Relaxed structures: ZnS0.1875Te0.8125/MgS0.1875Se0.8125 on InP(001)

Each layer is strained to the substrate's lattice, and an alloy is one quasirandom cell.

A superlattice of the two layers (Mg24S10Se19Te19Zn24), relaxed in r2SCAN:
96
Lattice="8.3226 0 0 0 8.3226 0 0 0 35.7007" pbc="T T T"
Zn 0.023 4.092 0.632
Zn 4.151 4.122 0.748
Zn 0.147 0.065 0.778
Zn 4.01 0.043 0.89
S 2.036 0.059 2.227
Te 6.284 0.052 2.237
Te 2.041 4.129 2.256
Te 6.29 4.116 2.27
Zn 2.052 6.419 3.555
Zn 1.94 1.938 3.73
Zn 6.266 6.274 3.745
Zn 6.431 2.047 3.914
S 0.075 2.018 5.244
Te 4.125 2.037 5.22
Te 0.06 6.287 5.241
Te 4.103 6.313 5.198
Zn 0.034 3.994 6.574
Zn 0.145 0.141 6.74
Zn 4.134 4.178 6.693
Zn 3.997 0.019 6.868
S 2.046 0.035 8.204
Te 6.262 0.023 8.203
Te 6.269 4.145 8.211
Te 2.05 4.155 8.226
Zn 2.063 1.93 9.627
Zn 2.058 6.422 9.605
Zn 6.226 2.057 9.81
Zn 6.262 6.271 9.78
Te 0.044 2.035 11.292
Te 4.088 2.021 11.287
Te 0.058 6.317 11.292
Te 4.106 6.299 11.289
Zn 4.125 4.142 12.793
Zn 0.032 4.179 12.768
Zn 0.148 0.016 12.964
Zn 3.988 0.023 12.982
Te 6.258 4.123 14.337
S 2.05 0.035 14.386
Te 6.248 0.018 14.367
Te 2.06 4.145 14.382
Zn 2.062 6.409 15.732
Zn 1.946 1.938 15.857
Zn 6.216 6.232 15.876
Zn 6.417 2.057 15.992
S 0.053 2.03 17.329
Te 4.139 2.042 17.342
Te 0.024 6.271 17.36
Te 4.101 6.277 17.391
Mg 0.026 3.975 18.86
Mg 0.07 0.166 18.964
Mg 4.139 4.13 19.091
Mg 4.097 0.031 19.185
S 2.018 0.046 20.498
Se 6.309 0.044 20.482
Se 2.01 4.107 20.492
Se 6.309 4.108 20.459
Mg 2.031 6.298 21.846
Mg 6.288 6.24 21.907
Mg 2.004 2.016 21.979
Mg 6.321 2.071 22.037
Se 4.141 6.26 23.327
S 0.022 2.054 23.442
Se 4.143 2.055 23.397
Se 0.022 6.258 23.419
Mg 0.015 4.101 24.813
Mg 4.153 4.174 24.829
Mg 0.064 0.05 24.882
Mg 4.099 8.302 24.896
S 2.079 0.001 26.312
Se 2.08 4.156 26.319
Se 6.249 4.154 26.308
Se 6.246 8.321 26.303
Mg 2.087 2.016 27.742
Mg 2.079 6.302 27.738
Mg 6.242 2.067 27.805
Mg 6.247 6.247 27.802
Se 0.023 2.057 29.265
Se 4.145 2.059 29.266
Se 0.022 6.257 29.265
Se 4.144 6.259 29.27
Mg 0.002 4.16 30.735
Mg 4.167 4.152 30.743
Mg 4.104 0.006 30.799
Mg 0.063 8.316 30.791
S 2.079 0.005 32.205
Se 6.249 0.005 32.213
Se 2.081 4.152 32.218
Se 6.25 4.149 32.257
Mg 2.023 2.015 33.641
Mg 2.103 6.305 33.611
Mg 6.231 6.267 33.72
Mg 6.31 2.047 33.754
S 0.049 2.038 35.102
Se 4.123 2.038 35.113
Se 0.047 6.281 35.121
Se 4.125 6.282 35.193
